Relaxed structures from a DFT study of SiH4 adsorbed on Ru(0001), with a full layer of H in fcc hollows

They can include metastable forms and reference structures, such as a clean host or a free molecule. Learned potentials proposed many of the starting structures, and made any amorphous part.

A slab (H20Ru64Si), relaxed in r2SCAN+rVV10 with the first 32 atoms held:
85
Lattice="10.788 0 0 -5.394 9.3427 0 0 0 24" pbc="T T F"
Ru 0 1.557 5
Ru 2.697 1.557 5
Ru 5.394 1.557 5
Ru 8.091 1.557 5
Ru -1.349 3.893 5
Ru 1.349 3.893 5
Ru 4.045 3.893 5
Ru 6.743 3.893 5
Ru -2.697 6.229 5
Ru 0 6.229 5
Ru 2.697 6.229 5
Ru 5.394 6.229 5
Ru -4.045 8.564 5
Ru -1.349 8.564 5
Ru 1.349 8.564 5
Ru 4.045 8.564 5
Ru 1.349 0.779 7.126
Ru 4.045 0.779 7.126
Ru 6.743 0.779 7.126
Ru 9.44 0.779 7.126
Ru 0 3.114 7.126
Ru 2.697 3.114 7.126
Ru 5.394 3.114 7.126
Ru 8.091 3.114 7.126
Ru -1.349 5.45 7.126
Ru 1.349 5.45 7.126
Ru 4.045 5.45 7.126
Ru 6.743 5.45 7.126
Ru -2.697 7.786 7.126
Ru 0 7.786 7.126
Ru 2.697 7.786 7.126
Ru 5.394 7.786 7.126
Ru 0.005 1.555 9.233
Ru 2.702 1.555 9.232
Ru 5.399 1.555 9.232
Ru 8.096 1.555 9.232
Ru -1.343 3.89 9.232
Ru 1.354 3.89 9.232
Ru 4.051 3.89 9.232
Ru 6.747 3.89 9.232
Ru -2.692 6.226 9.232
Ru 0.005 6.226 9.232
Ru 2.702 6.226 9.232
Ru 5.399 6.226 9.232
Ru -4.04 8.561 9.233
Ru -1.343 8.562 9.232
Ru 1.354 8.562 9.232
Ru 4.051 8.562 9.233
Ru 1.358 0.775 11.336
Ru 4.053 0.774 11.337
Ru 6.751 0.774 11.337
Ru 9.446 0.775 11.336
Ru 0.008 3.11 11.338
Ru 2.705 3.11 11.337
Ru 5.402 3.11 11.337
Ru 8.099 3.11 11.337
Ru -1.341 5.446 11.337
Ru 1.356 5.446 11.337
Ru 4.053 5.446 11.337
Ru 6.75 5.446 11.337
Ru -2.689 7.781 11.338
Ru 0.008 7.781 11.337
Ru 2.705 7.781 11.338
Ru 5.402 7.779 11.336
H -1.337 2.335 12.372
H 1.358 2.335 12.372
H 4.055 2.33 12.374
H 6.754 2.33 12.374
H -2.688 4.665 12.372
H 0.01 4.665 12.373
H 2.708 4.665 12.372
H 5.404 4.667 12.374
H -4.031 7 12.373
H -1.339 7.002 12.373
H 1.359 7.002 12.373
H 4.051 7 12.372
H -5.384 9.337 12.357
H -2.683 9.333 12.373
H 0.01 9.338 12.372
H 2.704 9.334 12.372
H 1.226 0.691 14.845
H 9.595 0.738 14.845
H 5.37 7.961 14.857
Si 0.003 0.019 15.347
H 0.004 0.027 16.83

A slab (H20Ru64Si), relaxed in r2SCAN+rVV10 with the first 32 atoms held:
85
Lattice="10.788 0 0 -5.394 9.3427 0 0 0 24" pbc="T T F"
Ru 0 1.557 5
Ru 2.697 1.557 5
Ru 5.394 1.557 5
Ru 8.091 1.557 5
Ru -1.349 3.893 5
Ru 1.349 3.893 5
Ru 4.045 3.893 5
Ru 6.743 3.893 5
Ru -2.697 6.229 5
Ru 0 6.229 5
Ru 2.697 6.229 5
Ru 5.394 6.229 5
Ru -4.045 8.564 5
Ru -1.349 8.564 5
Ru 1.349 8.564 5
Ru 4.045 8.564 5
Ru 1.349 0.779 7.126
Ru 4.045 0.779 7.126
Ru 6.743 0.779 7.126
Ru 9.44 0.779 7.126
Ru 0 3.114 7.126
Ru 2.697 3.114 7.126
Ru 5.394 3.114 7.126
Ru 8.091 3.114 7.126
Ru -1.349 5.45 7.126
Ru 1.349 5.45 7.126
Ru 4.045 5.45 7.126
Ru 6.743 5.45 7.126
Ru -2.697 7.786 7.126
Ru 0 7.786 7.126
Ru 2.697 7.786 7.126
Ru 5.394 7.786 7.126
Ru 0.02 1.546 9.239
Ru 2.686 1.545 9.232
Ru 5.393 1.551 9.237
Ru 8.098 1.555 9.227
Ru -1.347 3.891 9.222
Ru 1.352 3.88 9.232
Ru 4.044 3.891 9.24
Ru 6.745 3.889 9.217
Ru -2.692 6.227 9.226
Ru 0.007 6.229 9.226
Ru 2.699 6.228 9.236
Ru 5.395 6.231 9.238
Ru -4.043 8.583 9.24
Ru -1.348 8.565 9.233
Ru 1.353 8.558 9.227
Ru 4.061 8.568 9.233
Ru 4.076 0.773 11.322
Ru 6.757 0.778 11.328
Ru 9.419 0.777 11.325
Ru -0.01 3.137 11.322
Ru 2.708 3.133 11.329
Ru 5.403 3.115 11.327
Ru 8.087 3.116 11.329
Ru -1.342 5.444 11.325
Ru 1.358 5.449 11.332
Ru 6.746 5.44 11.326
Ru 4.052 5.452 11.343
Ru -2.679 7.757 11.32
Ru 0.012 7.781 11.333
Ru 2.706 7.782 11.335
Ru 5.388 7.764 11.326
Ru 1.389 0.776 11.855
H 10.682 0.013 12.397
H 4.078 2.346 12.361
H 6.756 2.338 12.368
H 9.432 2.346 12.358
H 1.247 2.482 12.4
H -0.002 4.675 12.368
H 2.707 4.678 12.376
H 5.409 4.667 12.372
H 8.095 4.659 12.365
H -4.014 6.968 12.354
H -1.33 6.995 12.366
H 1.357 7.005 12.37
H 4.037 6.995 12.379
H -2.582 9.199 12.401
H 0.024 9.334 12.367
H 2.702 9.34 12.375
H 2.051 1.294 13.211
Si 0.956 0.232 14.244
H 5.739 8.228 14.387
H 0.027 1.238 14.812
H 2.193 0.206 15.075

A slab (H20Ru64Si), relaxed in rev-vdW-DF2 with the first 32 atoms held:
85
Lattice="10.8452 0 0 -5.4226 9.3922 0 0 0 24.1272" pbc="T T F"
Ru 0 1.565 5.027
Ru 2.711 1.565 5.027
Ru 5.423 1.565 5.027
Ru 8.134 1.565 5.027
Ru -1.356 3.914 5.027
Ru 1.356 3.914 5.027
Ru 4.066 3.914 5.027
Ru 6.779 3.914 5.027
Ru -2.711 6.262 5.027
Ru 0 6.262 5.027
Ru 2.711 6.262 5.027
Ru 5.423 6.262 5.027
Ru -4.066 8.609 5.027
Ru -1.356 8.609 5.027
Ru 1.356 8.609 5.027
Ru 4.066 8.609 5.027
Ru 1.356 0.783 7.164
Ru 4.066 0.783 7.164
Ru 6.779 0.783 7.164
Ru 9.49 0.783 7.164
Ru 0 3.131 7.164
Ru 2.711 3.131 7.164
Ru 5.423 3.131 7.164
Ru 8.134 3.131 7.164
Ru -1.356 5.479 7.164
Ru 1.356 5.479 7.164
Ru 4.066 5.479 7.164
Ru 6.779 5.479 7.164
Ru -2.711 7.827 7.164
Ru 0 7.827 7.164
Ru 2.711 7.827 7.164
Ru 5.423 7.827 7.164
Ru 0.005 1.563 9.281
Ru 2.716 1.563 9.281
Ru 5.428 1.562 9.28
Ru 8.139 1.563 9.281
Ru -1.351 3.911 9.28
Ru 1.361 3.911 9.28
Ru 4.072 3.911 9.28
Ru 6.784 3.911 9.28
Ru -2.706 6.259 9.281
Ru 0.005 6.259 9.28
Ru 2.716 6.259 9.281
Ru 5.428 6.259 9.28
Ru -4.062 8.607 9.28
Ru -1.35 8.607 9.28
Ru 1.361 8.607 9.281
Ru 4.072 8.607 9.281
Ru 1.362 0.779 11.395
Ru 4.074 0.779 11.395
Ru 6.785 0.779 11.396
Ru 9.497 0.779 11.396
Ru 0.007 3.127 11.395
Ru 2.718 3.127 11.395
Ru 5.43 3.127 11.395
Ru 8.141 3.127 11.396
Ru -1.349 5.475 11.396
Ru 1.363 5.475 11.396
Ru 4.074 5.475 11.396
Ru 6.785 5.475 11.396
Ru -2.704 7.823 11.395
Ru 0.007 7.823 11.396
Ru 2.718 7.823 11.396
Ru 5.43 7.823 11.396
H -1.345 2.343 12.441
H 1.362 2.345 12.435
H 4.079 2.345 12.435
H 6.786 2.343 12.441
H -2.702 4.691 12.44
H 0.01 4.69 12.441
H 2.721 4.693 12.441
H 5.431 4.69 12.441
H -4.057 7.04 12.441
H -1.347 7.04 12.441
H 1.364 7.039 12.44
H 4.077 7.039 12.44
H -5.415 9.386 12.441
H -2.702 9.383 12.435
H 0.011 9.386 12.441
H 2.721 9.388 12.441
H 1.515 0.866 14.999
H 3.948 0.87 14.996
H 2.728 2.974 14.996
Si 2.731 1.57 15.498
H 2.734 1.571 16.988

A slab (H20Ru64Si), relaxed in vdW-DF2 with the first 32 atoms held:
85
Lattice="11.1785 0 0 -5.5893 9.6809 0 0 0 24.8688" pbc="T T F"
Ru 0 1.613 5.181
Ru 2.795 1.613 5.181
Ru 5.589 1.613 5.181
Ru 8.384 1.613 5.181
Ru -1.398 4.034 5.181
Ru 1.398 4.034 5.181
Ru 4.191 4.034 5.181
Ru 6.987 4.034 5.181
Ru -2.795 6.455 5.181
Ru 0 6.455 5.181
Ru 2.795 6.455 5.181
Ru 5.589 6.455 5.181
Ru -4.191 8.874 5.181
Ru -1.398 8.874 5.181
Ru 1.398 8.874 5.181
Ru 4.191 8.874 5.181
Ru 1.398 0.807 7.384
Ru 4.191 0.807 7.384
Ru 6.987 0.807 7.384
Ru 9.782 0.807 7.384
Ru 0 3.227 7.384
Ru 2.795 3.227 7.384
Ru 5.589 3.227 7.384
Ru 8.384 3.227 7.384
Ru -1.398 5.647 7.384
Ru 1.398 5.647 7.384
Ru 4.191 5.647 7.384
Ru 6.987 5.647 7.384
Ru -2.795 8.068 7.384
Ru 0 8.068 7.384
Ru 2.795 8.068 7.384
Ru 5.589 8.068 7.384
Ru 0.005 1.611 9.566
Ru 2.8 1.611 9.566
Ru 5.595 1.611 9.566
Ru 8.389 1.611 9.566
Ru -1.392 4.031 9.566
Ru 1.403 4.031 9.566
Ru 4.197 4.031 9.566
Ru 6.992 4.031 9.566
Ru -2.789 6.451 9.566
Ru 0.005 6.451 9.566
Ru 2.8 6.451 9.567
Ru 5.595 6.451 9.566
Ru -4.187 8.871 9.566
Ru -1.392 8.871 9.566
Ru 1.403 8.871 9.567
Ru 4.197 8.871 9.567
Ru 1.403 0.803 11.745
Ru 4.199 0.803 11.745
Ru 6.992 0.803 11.748
Ru 9.788 0.803 11.748
Ru 0.006 3.224 11.747
Ru 2.801 3.225 11.745
Ru 5.596 3.224 11.747
Ru 8.39 3.223 11.747
Ru -1.391 5.644 11.747
Ru 1.404 5.643 11.748
Ru 4.198 5.644 11.748
Ru 6.993 5.644 11.747
Ru -2.788 8.064 11.747
Ru 0.006 8.065 11.748
Ru 2.801 8.064 11.747
Ru 5.596 8.064 11.748
H -1.391 2.417 12.77
H 1.401 2.418 12.764
H 4.199 2.418 12.764
H 6.991 2.417 12.77
H -2.789 4.838 12.769
H 0.006 4.837 12.77
H 2.8 4.84 12.77
H 5.594 4.837 12.77
H -4.186 7.259 12.77
H -1.393 7.259 12.77
H 1.402 7.258 12.769
H 4.198 7.258 12.769
H -5.585 9.677 12.77
H -2.789 9.676 12.764
H 0.007 9.677 12.77
H 2.8 9.679 12.769
H 1.583 0.902 15.473
H 3.998 0.911 15.476
H 2.783 2.998 15.474
Si 2.787 1.604 15.972
H 2.786 1.605 17.451
